Relaxed structures from a DFT study of these cases:
- a single Co adatom on Si(111), with one CH3 on each top Si atom
- a 2-atom Co cluster on Si(111), with one CH3 on each top Si atom
- a 3-atom Co cluster on Si(111), with one CH3 on each top Si atom
- a 4-atom Co cluster on Si(111), with one CH3 on each top Si atom
- a 5-atom Co cluster on Si(111), with one CH3 on each top Si atom
- a 6-atom Co cluster on Si(111), with one CH3 on each top Si atom

They can include metastable forms and reference structures, such as a clean host or a free molecule. Learned potentials proposed many of the starting structures, and made any amorphous part.

A clean slab (C9H36Si54), relaxed in r2SCAN+rVV10 with the first 27 atoms held:
99
Lattice="11.531 0 0 -5.7655 9.9861 0 0 0 29.4" pbc="T T F"
H 1.919 1.111 2
H 5.762 1.111 2
H 9.606 1.111 2
H -0.003 4.44 2
H 3.841 4.44 2
H 7.684 4.44 2
H -1.925 7.769 2
H 1.919 7.769 2
H 5.762 7.769 2
Si 1.919 1.111 3.495
Si 5.762 1.111 3.495
Si 9.606 1.111 3.495
Si -0.003 4.44 3.495
Si 3.841 4.44 3.495
Si 7.684 4.44 3.495
Si -1.925 7.769 3.495
Si 1.919 7.769 3.495
Si 5.762 7.769 3.495
Si 3.841 0.002 4.28
Si 7.684 0.002 4.28
Si 11.528 0.002 4.28
Si 1.919 3.33 4.28
Si 5.762 3.33 4.28
Si 9.606 3.33 4.28
Si -0.003 6.659 4.28
Si 3.841 6.659 4.28
Si 7.684 6.659 4.28
Si 3.841 0.002 6.628
Si 7.684 0.002 6.628
Si 11.528 0.002 6.628
Si 1.919 3.33 6.628
Si 5.762 3.33 6.628
Si 9.606 3.33 6.628
Si -0.003 6.659 6.628
Si 3.841 6.659 6.628
Si 7.684 6.659 6.628
Si -0.003 2.221 7.412
Si 3.841 2.221 7.412
Si 7.684 2.221 7.412
Si -1.925 5.55 7.412
Si 1.919 5.55 7.412
Si 5.762 5.55 7.412
Si -3.847 8.878 7.412
Si -0.003 8.878 7.412
Si 3.841 8.878 7.412
Si -0.003 2.221 9.761
Si 3.841 2.221 9.761
Si 7.684 2.221 9.761
Si -1.925 5.55 9.761
Si 1.919 5.55 9.761
Si 5.762 5.55 9.761
Si -3.847 8.878 9.761
Si -0.003 8.878 9.761
Si 3.841 8.878 9.761
Si 1.919 1.111 10.55
Si 5.762 1.111 10.55
Si 9.606 1.111 10.55
Si -0.003 4.44 10.55
Si 3.841 4.44 10.55
Si 7.684 4.44 10.55
Si -1.925 7.769 10.55
Si 1.919 7.769 10.55
Si 5.762 7.769 10.55
C 1.919 1.111 12.456
C 5.762 1.111 12.456
C 9.606 1.111 12.456
C -0.003 4.44 12.456
C 3.841 4.44 12.456
C 7.684 4.44 12.456
C -1.925 7.769 12.456
C 1.919 7.769 12.456
C 5.762 7.769 12.456
H 2.525 0.292 12.847
H 6.368 0.292 12.847
H 10.212 0.292 12.847
H 0.906 0.996 12.847
H 4.75 0.996 12.847
H 8.594 0.996 12.847
H 2.325 2.046 12.847
H 6.169 2.046 12.847
H 10.013 2.046 12.847
H 0.603 3.621 12.847
H 4.446 3.621 12.847
H 8.29 3.621 12.847
H -1.016 4.325 12.847
H 2.828 4.325 12.847
H 6.672 4.325 12.847
H 0.404 5.374 12.847
H 4.247 5.374 12.847
H 8.091 5.374 12.847
H -1.319 6.949 12.847
H 2.525 6.949 12.847
H 6.368 6.949 12.847
H -2.937 7.654 12.847
H 0.906 7.654 12.847
H 4.75 7.654 12.847
H -1.518 8.703 12.847
H 2.325 8.703 12.847
H 6.169 8.703 12.847

A slab (C9CoH36Si54, net moment 1 μB), relaxed in r2SCAN+rVV10 with the first 27 atoms held:
100
Lattice="11.531 0 0 -5.7655 9.9861 0 0 0 29.4" pbc="T T F"
H 1.919 1.111 2
H 5.762 1.111 2
H 9.606 1.111 2
H -0.003 4.44 2
H 3.841 4.44 2
H 7.684 4.44 2
H -1.925 7.769 2
H 1.919 7.769 2
H 5.762 7.769 2
Si 1.919 1.111 3.496
Si 5.762 1.111 3.496
Si 9.606 1.111 3.496
Si -0.003 4.44 3.496
Si 3.841 4.44 3.496
Si 7.684 4.44 3.496
Si -1.925 7.769 3.496
Si 1.919 7.769 3.496
Si 5.762 7.769 3.496
Si 3.841 0.002 4.28
Si 7.684 0.002 4.28
Si 11.528 0.002 4.28
Si 1.919 3.33 4.28
Si 5.762 3.33 4.28
Si 9.606 3.33 4.28
Si -0.003 6.659 4.28
Si 3.841 6.659 4.28
Si 7.684 6.659 4.28
Si 3.844 0.003 6.627
Si 7.677 0.005 6.625
Si 11.525 0.001 6.646
Si 1.921 3.334 6.627
Si 5.762 3.33 6.636
Si 9.6 3.337 6.624
Si 0 6.661 6.63
Si 3.841 6.651 6.625
Si 7.688 6.651 6.624
Si -0.008 2.237 7.4
Si 3.834 2.218 7.416
Si 7.688 2.22 7.418
Si -1.919 5.553 7.42
Si 1.919 5.552 7.418
Si 5.765 5.553 7.418
Si -3.836 8.867 7.401
Si -0.002 8.878 7.418
Si 3.826 8.87 7.397
Si -0.05 2.308 9.745
Si -3.79 8.798 9.744
Si 3.836 8.875 9.744
Co 0.034 0.024 9.827
Si 3.794 2.197 9.764
Si 7.692 2.21 9.766
Si -1.922 5.552 9.775
Si 1.944 5.567 9.771
Si 5.76 5.563 9.766
Si 0.026 8.893 9.771
Si 1.885 1.099 10.619
Si 5.749 1.125 10.55
Si 9.614 1.144 10.626
Si 3.847 4.426 10.55
Si 7.682 4.437 10.55
Si 0.02 4.484 10.591
Si -1.873 7.767 10.591
Si 1.946 7.784 10.583
Si 5.81 7.762 10.623
C 1.981 1.141 12.519
C 5.757 1.115 12.457
C 9.556 1.14 12.53
C 3.847 4.444 12.456
C 7.698 4.437 12.457
C 0.019 4.452 12.492
C 5.772 7.704 12.525
C -1.906 7.763 12.493
C 1.931 7.786 12.485
H 6.39 0.312 12.838
H 6.141 2.058 12.85
H 8.328 3.632 12.839
H 2.838 4.315 12.85
H 4.237 5.391 12.833
H 8.086 5.38 12.844
H 10.047 0.245 12.916
H 2.523 0.266 12.886
H 4.752 0.97 12.853
H 0.978 1.112 12.949
H 8.533 1.168 12.91
H 2.495 2.032 12.885
H 10.087 2.007 12.928
H 0.635 3.631 12.865
H 4.469 3.641 12.856
H -0.992 4.32 12.88
H 6.693 4.297 12.858
H 0.42 5.383 12.897
H 6.265 6.811 12.914
H -1.312 6.937 12.889
H 2.54 6.973 12.883
H -2.927 7.648 12.859
H 0.914 7.662 12.86
H 4.743 7.707 12.891
H 6.271 8.585 12.935
H -1.501 8.693 12.894
H 2.321 8.727 12.876

A slab (C9CoH36Si54, net moment 1 μB), relaxed in r2SCAN+rVV10 with the first 27 atoms held:
100
Lattice="11.531 0 0 -5.7655 9.9861 0 0 0 29.4" pbc="T T F"
H 1.919 1.111 2
H 5.762 1.111 2
H 9.606 1.111 2
H -0.003 4.44 2
H 3.841 4.44 2
H 7.684 4.44 2
H -1.925 7.769 2
H 1.919 7.769 2
H 5.762 7.769 2
Si 1.919 1.111 3.496
Si 5.762 1.111 3.496
Si 9.606 1.111 3.496
Si -0.003 4.44 3.496
Si 3.841 4.44 3.496
Si 7.684 4.44 3.496
Si -1.925 7.769 3.496
Si 1.919 7.769 3.496
Si 5.762 7.769 3.496
Si 3.841 0.002 4.28
Si 7.684 0.002 4.28
Si 11.528 0.002 4.28
Si 1.919 3.33 4.28
Si 5.762 3.33 4.28
Si 9.606 3.33 4.28
Si -0.003 6.659 4.28
Si 3.841 6.659 4.28
Si 7.684 6.659 4.28
Si -1.917 3.331 6.624
Si 1.909 3.332 6.624
Si 5.759 3.333 6.646
Si -3.839 6.662 6.624
Si -0.002 6.66 6.636
Si 3.834 6.664 6.625
Si -1.927 9.984 6.627
Si 1.92 9.985 6.627
Si 5.763 9.984 6.63
Si -0.003 2.213 7.421
Si 3.823 2.216 7.401
Si 7.699 2.218 7.4
Si -1.926 5.546 7.415
Si 1.921 5.547 7.417
Si 5.763 5.565 7.397
Si -3.848 8.876 7.418
Si -0.004 8.886 7.416
Si 3.842 8.877 7.418
Si 3.744 2.219 9.746
Si 7.786 2.207 9.743
Si 5.758 5.553 9.743
Si -0.002 2.216 9.775
Co 5.761 3.286 9.83
Si -1.942 5.544 9.764
Si 1.925 5.55 9.765
Si -3.85 8.848 9.771
Si 3.843 8.844 9.772
Si -0.007 8.931 9.765
Si -0.007 4.442 10.549
Si -1.911 7.769 10.549
Si 1.895 1.069 10.59
Si 5.762 1.147 10.62
Si 9.637 1.064 10.593
Si 3.808 4.419 10.623
Si 7.714 4.397 10.62
Si 5.763 7.735 10.582
Si 1.898 7.774 10.55
C 5.776 1.038 12.52
C 1.922 1.083 12.492
C 9.623 1.093 12.494
C 0.006 4.429 12.455
C 3.792 4.464 12.528
C 7.751 4.456 12.522
C 5.754 7.744 12.484
C -1.925 7.758 12.455
C 1.913 7.768 12.456
H -0.618 3.622 12.844
H 1.019 4.284 12.834
H -2.548 6.946 12.832
H 1.287 6.964 12.849
H 2.925 7.62 12.836
H -2.319 8.696 12.85
H 5.255 0.15 12.883
H 1.319 0.269 12.895
H 9.017 0.279 12.895
H 2.941 0.963 12.864
H 6.803 0.999 12.888
H 10.635 0.988 12.891
H 1.527 2.023 12.881
H 9.215 2.036 12.862
H 3.318 3.564 12.926
H 7.237 3.585 12.932
H 4.815 4.493 12.907
H 8.773 4.472 12.906
H 3.252 5.33 12.914
H 7.238 5.347 12.89
H -0.373 5.37 12.857
H 5.129 6.938 12.873
H -0.918 7.623 12.853
H 6.762 7.616 12.882
H 1.537 8.711 12.855
H 5.359 8.688 12.862
H 5.304 1.922 12.953

A clean slab (C9H36Si54), relaxed in PBEsol with the first 27 atoms held:
99
Lattice="11.531 0 0 -5.7655 9.9861 0 0 0 29.4" pbc="T T F"
H 1.919 1.111 2
H 5.762 1.111 2
H 9.606 1.111 2
H -0.003 4.44 2
H 3.841 4.44 2
H 7.684 4.44 2
H -1.925 7.769 2
H 1.919 7.769 2
H 5.762 7.769 2
Si 1.919 1.111 3.495
Si 5.762 1.111 3.495
Si 9.606 1.111 3.495
Si -0.003 4.44 3.495
Si 3.841 4.44 3.495
Si 7.684 4.44 3.495
Si -1.925 7.769 3.495
Si 1.919 7.769 3.495
Si 5.762 7.769 3.495
Si 3.841 0.002 4.28
Si 7.684 0.002 4.28
Si 11.528 0.002 4.28
Si 1.919 3.33 4.28
Si 5.762 3.33 4.28
Si 9.606 3.33 4.28
Si -0.003 6.659 4.28
Si 3.841 6.659 4.28
Si 7.684 6.659 4.28
Si 3.841 0.002 6.625
Si 7.684 0.002 6.625
Si 11.528 0.002 6.625
Si 1.919 3.33 6.625
Si 5.762 3.33 6.625
Si 9.606 3.33 6.625
Si -0.003 6.659 6.625
Si 3.841 6.659 6.625
Si 7.684 6.659 6.625
Si -0.003 2.221 7.405
Si 3.841 2.221 7.405
Si 7.684 2.221 7.405
Si -1.925 5.55 7.405
Si 1.919 5.55 7.405
Si 5.762 5.55 7.405
Si -3.847 8.878 7.405
Si -0.003 8.878 7.405
Si 3.841 8.878 7.405
Si -0.003 2.221 9.752
Si 3.841 2.221 9.752
Si 7.684 2.221 9.752
Si -1.925 5.55 9.752
Si 1.919 5.55 9.752
Si 5.762 5.55 9.752
Si -3.847 8.878 9.752
Si -0.003 8.878 9.752
Si 3.841 8.878 9.752
Si 1.919 1.111 10.54
Si 5.762 1.111 10.54
Si 9.606 1.111 10.54
Si -0.003 4.44 10.54
Si 3.841 4.44 10.54
Si 7.684 4.44 10.54
Si -1.925 7.769 10.54
Si 1.919 7.769 10.54
Si 5.762 7.769 10.54
C 1.919 1.111 12.446
C 5.762 1.111 12.446
C 9.606 1.111 12.446
C -0.003 4.44 12.446
C 3.841 4.44 12.446
C 7.684 4.44 12.446
C -1.925 7.769 12.446
C 1.919 7.769 12.446
C 5.762 7.769 12.446
H 2.562 0.308 12.838
H 6.406 0.308 12.838
H 10.25 0.308 12.838
H 0.902 0.955 12.838
H 4.745 0.955 12.838
H 8.589 0.955 12.838
H 2.292 2.07 12.838
H 6.136 2.07 12.838
H 9.98 2.07 12.838
H 0.64 3.637 12.838
H 4.484 3.637 12.838
H 8.328 3.637 12.838
H -1.02 4.284 12.838
H 2.823 4.284 12.838
H 6.667 4.284 12.838
H 0.371 5.399 12.838
H 4.214 5.399 12.838
H 8.058 5.399 12.838
H -1.281 6.966 12.838
H 2.562 6.966 12.838
H 6.406 6.966 12.838
H -2.942 7.613 12.838
H 0.902 7.613 12.838
H 4.745 7.613 12.838
H -1.551 8.728 12.838
H 2.292 8.728 12.838
H 6.136 8.728 12.838

A slab (C9CoH36Si54, net moment 0.5 μB), relaxed in PBEsol with the first 27 atoms held:
100
Lattice="11.531 0 0 -5.7655 9.9861 0 0 0 29.4" pbc="T T F"
H 1.919 1.111 2
H 5.762 1.111 2
H 9.606 1.111 2
H -0.003 4.44 2
H 3.841 4.44 2
H 7.684 4.44 2
H -1.925 7.769 2
H 1.919 7.769 2
H 5.762 7.769 2
Si 1.919 1.111 3.496
Si 5.762 1.111 3.496
Si 9.606 1.111 3.496
Si -0.003 4.44 3.496
Si 3.841 4.44 3.496
Si 7.684 4.44 3.496
Si -1.925 7.769 3.496
Si 1.919 7.769 3.496
Si 5.762 7.769 3.496
Si 3.841 0.002 4.28
Si 7.684 0.002 4.28
Si 11.528 0.002 4.28
Si 1.919 3.33 4.28
Si 5.762 3.33 4.28
Si 9.606 3.33 4.28
Si -0.003 6.659 4.28
Si 3.841 6.659 4.28
Si 7.684 6.659 4.28
Si 3.844 0.004 6.623
Si 7.675 0.006 6.62
Si 11.526 0.001 6.649
Si 1.922 3.333 6.623
Si 5.761 3.33 6.635
Si 9.601 3.337 6.621
Si 3.841 6.65 6.621
Si 0 6.661 6.627
Si 7.688 6.652 6.621
Si -0.006 2.236 7.394
Si 3.834 2.218 7.414
Si 7.689 2.22 7.413
Si -1.919 5.553 7.414
Si 1.919 5.551 7.412
Si 5.766 5.555 7.414
Si -3.836 8.869 7.394
Si -0.003 8.878 7.412
Si 3.826 8.871 7.389
Si -0.034 2.291 9.731
Si -3.794 8.821 9.731
Si 3.828 8.871 9.726
Co 0.021 0.015 9.778
Si 3.787 2.194 9.76
Si 7.703 2.2 9.759
Si -1.927 5.547 9.765
Si 1.943 5.561 9.761
Si 5.759 5.578 9.759
Si 0.021 8.894 9.761
Si 5.751 1.127 10.541
Si 3.852 4.428 10.541
Si 7.682 4.436 10.541
Si 1.876 1.092 10.618
Si 9.634 1.122 10.617
Si 0.021 4.473 10.579
Si -1.882 7.771 10.579
Si 1.942 7.781 10.573
Si 5.802 7.79 10.617
C 5.756 1.116 12.446
C 3.849 4.448 12.446
C 7.697 4.436 12.446
C 1.975 1.145 12.519
C 9.558 1.141 12.52
C 0.017 4.447 12.479
C 5.773 7.71 12.519
C -1.914 7.769 12.479
C 1.932 7.787 12.474
H 6.422 0.328 12.831
H 4.744 0.933 12.841
H 6.107 2.082 12.843
H 8.363 3.647 12.83
H 4.506 3.66 12.848
H 2.835 4.28 12.841
H 6.688 4.256 12.849
H 4.208 5.417 12.825
H 8.052 5.403 12.836
H -2.941 7.616 12.848
H 2.548 0.282 12.894
H 10.08 0.258 12.923
H 8.521 1.138 12.892
H 10.061 2.037 12.918
H 2.467 2.063 12.878
H 0.669 3.644 12.857
H -0.999 4.278 12.867
H 0.386 5.403 12.883
H 6.297 6.819 12.898
H -1.283 6.959 12.878
H 2.578 6.99 12.874
H 0.911 7.626 12.855
H 4.736 7.679 12.89
H 6.252 8.608 12.938
H -1.542 8.725 12.88
H 2.293 8.752 12.864
H 0.964 1.09 12.952

A clean slab (C9H36Si54), relaxed in rev-vdW-DF2 with the first 27 atoms held:
99
Lattice="11.531 0 0 -5.7655 9.9861 0 0 0 29.4" pbc="T T F"
H 1.919 1.111 2
H 5.762 1.111 2
H 9.606 1.111 2
H -0.003 4.44 2
H 3.841 4.44 2
H 7.684 4.44 2
H -1.925 7.769 2
H 1.919 7.769 2
H 5.762 7.769 2
Si 1.919 1.111 3.495
Si 5.762 1.111 3.495
Si 9.606 1.111 3.495
Si -0.003 4.44 3.495
Si 3.841 4.44 3.495
Si 7.684 4.44 3.495
Si -1.925 7.769 3.495
Si 1.919 7.769 3.495
Si 5.762 7.769 3.495
Si 3.841 0.002 4.28
Si 7.684 0.002 4.28
Si 11.528 0.002 4.28
Si 1.919 3.33 4.28
Si 5.762 3.33 4.28
Si 9.606 3.33 4.28
Si -0.003 6.659 4.28
Si 3.841 6.659 4.28
Si 7.684 6.659 4.28
Si 3.841 0.002 6.636
Si 7.684 0.002 6.636
Si 11.528 0.002 6.636
Si 1.919 3.33 6.636
Si 5.762 3.33 6.636
Si 9.606 3.33 6.636
Si -0.003 6.659 6.636
Si 3.841 6.659 6.636
Si 7.684 6.659 6.636
Si -0.003 2.221 7.428
Si 3.841 2.221 7.428
Si 7.684 2.221 7.428
Si -1.925 5.55 7.428
Si 1.919 5.55 7.428
Si 5.762 5.55 7.428
Si -3.847 8.878 7.428
Si -0.003 8.878 7.428
Si 3.841 8.878 7.428
Si -0.003 2.221 9.785
Si 3.841 2.221 9.785
Si 7.684 2.221 9.785
Si -1.925 5.55 9.785
Si 1.919 5.55 9.785
Si 5.762 5.55 9.785
Si -3.847 8.878 9.785
Si -0.003 8.878 9.785
Si 3.841 8.878 9.785
Si 1.919 1.111 10.579
Si 5.762 1.111 10.579
Si 9.606 1.111 10.579
Si -0.003 4.44 10.579
Si 3.841 4.44 10.579
Si 7.684 4.44 10.579
Si -1.925 7.769 10.579
Si 1.919 7.769 10.579
Si 5.762 7.769 10.579
C 1.919 1.111 12.495
C 5.762 1.111 12.495
C 9.606 1.111 12.495
C -0.003 4.44 12.495
C 3.841 4.44 12.495
C 7.684 4.44 12.495
C -1.925 7.769 12.495
C 1.919 7.769 12.495
C 5.762 7.769 12.495
H 2.55 0.302 12.889
H 6.394 0.302 12.889
H 10.238 0.302 12.889
H 0.902 0.969 12.889
H 4.746 0.969 12.889
H 8.59 0.969 12.889
H 2.304 2.063 12.889
H 6.147 2.063 12.889
H 9.991 2.063 12.889
H 0.628 3.631 12.889
H 4.472 3.631 12.889
H 8.316 3.631 12.889
H -1.019 4.298 12.889
H 2.824 4.298 12.889
H 6.668 4.298 12.889
H 0.382 5.391 12.889
H 4.225 5.391 12.889
H 8.069 5.391 12.889
H -1.293 6.96 12.889
H 2.55 6.96 12.889
H 6.394 6.96 12.889
H -2.941 7.626 12.889
H 0.902 7.626 12.889
H 4.746 7.626 12.889
H -1.54 8.72 12.889
H 2.303 8.72 12.889
H 6.147 8.72 12.889

A slab (C9CoH36Si54, net moment 0.5 μB), relaxed in rev-vdW-DF2 with the first 27 atoms held:
100
Lattice="11.531 0 0 -5.7655 9.9861 0 0 0 29.4" pbc="T T F"
H 1.919 1.111 2
H 5.762 1.111 2
H 9.606 1.111 2
H -0.003 4.44 2
H 3.841 4.44 2
H 7.684 4.44 2
H -1.925 7.769 2
H 1.919 7.769 2
H 5.762 7.769 2
Si 1.919 1.111 3.496
Si 5.762 1.111 3.496
Si 9.606 1.111 3.496
Si -0.003 4.44 3.496
Si 3.841 4.44 3.496
Si 7.684 4.44 3.496
Si -1.925 7.769 3.496
Si 1.919 7.769 3.496
Si 5.762 7.769 3.496
Si 3.841 0.002 4.28
Si 7.684 0.002 4.28
Si 11.528 0.002 4.28
Si 1.919 3.33 4.28
Si 5.762 3.33 4.28
Si 9.606 3.33 4.28
Si -0.003 6.659 4.28
Si 3.841 6.659 4.28
Si 7.684 6.659 4.28
Si 3.844 0.002 6.634
Si 7.677 0.005 6.631
Si 1.92 3.334 6.634
Si 5.76 3.33 6.648
Si 9.601 3.337 6.631
Si 0 6.66 6.638
Si 3.841 6.652 6.632
Si 7.689 6.652 6.631
Si 11.527 0.002 6.657
Si -0.008 2.236 7.417
Si 3.831 2.216 7.438
Si 7.69 2.219 7.436
Si -1.919 5.552 7.437
Si 1.92 5.551 7.435
Si 5.766 5.556 7.436
Si -3.834 8.867 7.417
Si -0.001 8.878 7.435
Si 3.828 8.872 7.412
Si 3.788 2.195 9.795
Si 7.697 2.201 9.793
Si -0.041 2.29 9.766
Si -1.924 5.547 9.798
Si 1.943 5.561 9.795
Si 5.758 5.574 9.793
Si -3.791 8.817 9.765
Si 0.023 8.892 9.794
Si 3.829 8.875 9.761
Co 0.023 0.015 9.878
Si 5.75 1.125 10.582
Si 3.851 4.429 10.582
Si 7.684 4.437 10.581
Si 0.023 4.47 10.619
Si -1.879 7.77 10.62
Si 1.947 7.782 10.613
Si 1.887 1.095 10.674
Si 9.621 1.131 10.67
Si 5.81 7.777 10.668
C 5.756 1.113 12.498
C 0.02 4.446 12.53
C 3.849 4.449 12.497
C 7.701 4.437 12.496
C -1.912 7.767 12.53
C 1.934 7.787 12.525
C 1.98 1.146 12.585
C 9.554 1.147 12.584
C 5.779 7.705 12.58
H 6.412 0.32 12.882
H 4.746 0.942 12.894
H 6.117 2.072 12.896
H 0.658 3.635 12.909
H 8.356 3.643 12.881
H 4.494 3.657 12.901
H -0.996 4.292 12.919
H 2.835 4.295 12.894
H 6.692 4.269 12.901
H 0.401 5.394 12.934
H 4.218 5.412 12.877
H 8.066 5.398 12.886
H -1.294 6.951 12.93
H 2.567 6.983 12.926
H -2.937 7.628 12.901
H 0.914 7.639 12.906
H -1.527 8.715 12.934
H 2.307 8.745 12.916
H 2.533 0.273 12.962
H 10.063 0.255 12.98
H 0.967 1.107 13.011
H 8.523 1.16 12.965
H 10.076 2.03 12.982
H 2.483 2.051 12.952
H 6.286 6.81 12.968
H 4.743 7.696 12.95
H 6.272 8.597 12.994

A slab (C9Co2H36Si54, net moment 2 μB), relaxed in r2SCAN+rVV10 with the first 27 atoms held:
101
Lattice="11.531 0 0 -5.7655 9.9861 0 0 0 29.4" pbc="T T F"
H 1.919 1.111 2
H 5.762 1.111 2
H 9.606 1.111 2
H -0.003 4.44 2
H 3.841 4.44 2
H 7.684 4.44 2
H -1.925 7.769 2
H 1.919 7.769 2
H 5.762 7.769 2
Si 1.919 1.111 3.496
Si 5.762 1.111 3.496
Si 9.606 1.111 3.496
Si -0.003 4.44 3.496
Si 3.841 4.44 3.496
Si 7.684 4.44 3.496
Si -1.925 7.769 3.496
Si 1.919 7.769 3.496
Si 5.762 7.769 3.496
Si 3.841 0.002 4.28
Si 7.684 0.002 4.28
Si 11.528 0.002 4.28
Si 1.919 3.33 4.28
Si 5.762 3.33 4.28
Si 9.606 3.33 4.28
Si -0.003 6.659 4.28
Si 3.841 6.659 4.28
Si 7.684 6.659 4.28
Si 3.836 -0.001 6.63
Si 11.524 0.002 6.648
Si -1.93 3.346 6.628
Si 1.951 3.347 6.615
Si 5.729 3.349 6.629
Si 3.843 6.617 6.615
Si -3.846 6.663 6.63
Si -0.001 6.658 6.63
Si 1.901 9.984 6.627
Si 3.836 2.207 7.434
Si 7.646 2.244 7.405
Si 0.033 2.265 7.396
Si -1.923 5.56 7.434
Si 1.913 5.551 7.433
Si 5.774 5.559 7.433
Si 3.816 8.82 7.39
Si -3.844 8.876 7.441
Si -0.013 8.873 7.433
Co 9.605 1.101 8.194
Co 11.511 0.021 9.684
Si 0.049 2.274 9.744
Si 3.825 8.812 9.74
Si 3.83 2.202 9.779
Si 7.741 2.189 9.77
Si 1.933 5.542 9.784
Si -1.918 5.552 9.78
Si 5.779 5.572 9.779
Si -3.792 8.851 9.787
Si 0.003 8.874 9.778
Si 5.784 1.108 10.534
Si 3.863 4.431 10.55
Si 7.701 4.424 10.536
Si 1.923 1.096 10.611
Si 9.678 1.064 10.634
Si -0.002 4.446 10.576
Si -1.902 7.76 10.595
Si 1.92 7.767 10.573
Si 5.793 7.779 10.606
C 5.775 1.108 12.439
C 7.701 4.422 12.442
C 1.958 1.122 12.518
C 9.558 1.132 12.533
C 0.008 4.428 12.477
C 3.854 4.445 12.456
C 5.774 7.741 12.513
C -1.912 7.755 12.496
C 1.926 7.777 12.474
H 6.388 0.298 12.837
H 4.758 0.978 12.815
H 6.161 2.049 12.836
H 8.332 3.624 12.835
H 2.842 4.309 12.842
H 6.692 4.28 12.833
H 4.238 5.392 12.839
H 8.077 5.372 12.827
H 2.47 0.244 12.915
H 0.939 1.117 12.91
H 8.524 1.159 12.879
H 2.468 2.009 12.898
H 10.071 2.018 12.912
H 0.621 3.607 12.851
H 4.475 3.642 12.857
H -1.001 4.309 12.875
H 0.42 5.36 12.87
H -1.303 6.938 12.887
H 6.277 6.854 12.903
H 2.547 6.971 12.868
H -2.928 7.627 12.873
H 0.914 7.646 12.863
H 4.75 7.74 12.894
H 6.275 8.625 12.912
H -1.518 8.692 12.892
H 2.313 8.723 12.857
H 10.05 0.253 12.954

A slab (C9Co2H36Si54, net moment 4 μB), relaxed in r2SCAN+rVV10 with the first 27 atoms held:
101
Lattice="11.531 0 0 -5.7655 9.9861 0 0 0 29.4" pbc="T T F"
H 1.919 1.111 2
H 5.762 1.111 2
H 9.606 1.111 2
H -0.003 4.44 2
H 3.841 4.44 2
H 7.684 4.44 2
H -1.925 7.769 2
H 1.919 7.769 2
H 5.762 7.769 2
Si 1.919 1.111 3.496
Si 5.762 1.111 3.496
Si 9.606 1.111 3.496
Si -0.003 4.44 3.496
Si 3.841 4.44 3.496
Si 7.684 4.44 3.496
Si -1.925 7.769 3.496
Si 1.919 7.769 3.496
Si 5.762 7.769 3.496
Si 3.841 0.002 4.28
Si 7.684 0.002 4.28
Si 11.528 0.002 4.28
Si 1.919 3.33 4.28
Si 5.762 3.33 4.28
Si 9.606 3.33 4.28
Si -0.003 6.659 4.28
Si 3.841 6.659 4.28
Si 7.684 6.659 4.28
Si 3.843 0.003 6.626
Si 7.682 0.003 6.628
Si 11.527 0.004 6.628
Si 1.919 3.33 6.628
Si 5.762 3.327 6.627
Si 9.606 3.33 6.628
Si -0.003 6.658 6.628
Si 3.84 6.659 6.629
Si 7.686 6.658 6.628
Si -0.003 2.222 7.414
Si 3.84 2.221 7.414
Si 7.684 2.221 7.414
Si -1.924 5.549 7.413
Si 1.919 5.548 7.414
Si 5.762 5.547 7.407
Si -3.845 8.88 7.404
Si -0.004 8.877 7.413
Si 3.839 8.88 7.411
Si -0.004 2.222 9.763
Si 3.843 2.221 9.764
Si 7.683 2.219 9.764
Si -1.924 5.548 9.763
Si 1.918 5.547 9.763
Si 5.762 5.533 9.755
Si -3.83 8.888 9.752
Si -0.003 8.88 9.762
Si 3.83 8.885 9.761
Si 5.77 7.768 10.486
Si 1.918 1.117 10.556
Si 5.763 1.11 10.558
Si 9.606 1.117 10.561
Si -0.003 4.44 10.558
Si 3.836 4.438 10.56
Si 7.688 4.438 10.556
Si -1.921 7.766 10.554
Si 1.914 7.764 10.552
C 5.783 7.766 12.416
C 1.92 1.118 12.46
C 5.764 1.103 12.462
C 9.605 1.133 12.464
C -0.003 4.444 12.462
C 3.843 4.421 12.463
C 7.683 4.435 12.462
C -1.937 7.77 12.46
C 1.9 7.76 12.453
H 5.161 6.884 12.722
H 5.362 8.755 12.73
H 1.532 2.062 12.847
H 9.178 2.064 12.843
H 3.235 3.599 12.846
H -0.42 5.376 12.85
H -2.53 6.941 12.85
H 1.256 6.973 12.849
H 6.798 7.655 12.804
H -2.361 8.699 12.847
H 1.298 0.318 12.865
H 5.157 0.283 12.85
H 9.021 0.308 12.878
H 2.93 0.986 12.851
H 6.775 0.983 12.854
H 10.617 1.048 12.865
H 5.359 2.035 12.858
H -0.6 3.621 12.857
H 7.089 3.607 12.851
H 1.01 4.344 12.855
H 4.854 4.294 12.852
H 8.697 4.333 12.854
H 3.446 5.349 12.882
H 7.264 5.36 12.862
H 2.905 7.572 12.862
H -0.927 7.673 12.86
H 1.558 8.712 12.861
Co 4.696 7.852 14.254
Co 3.839 7.897 16.259
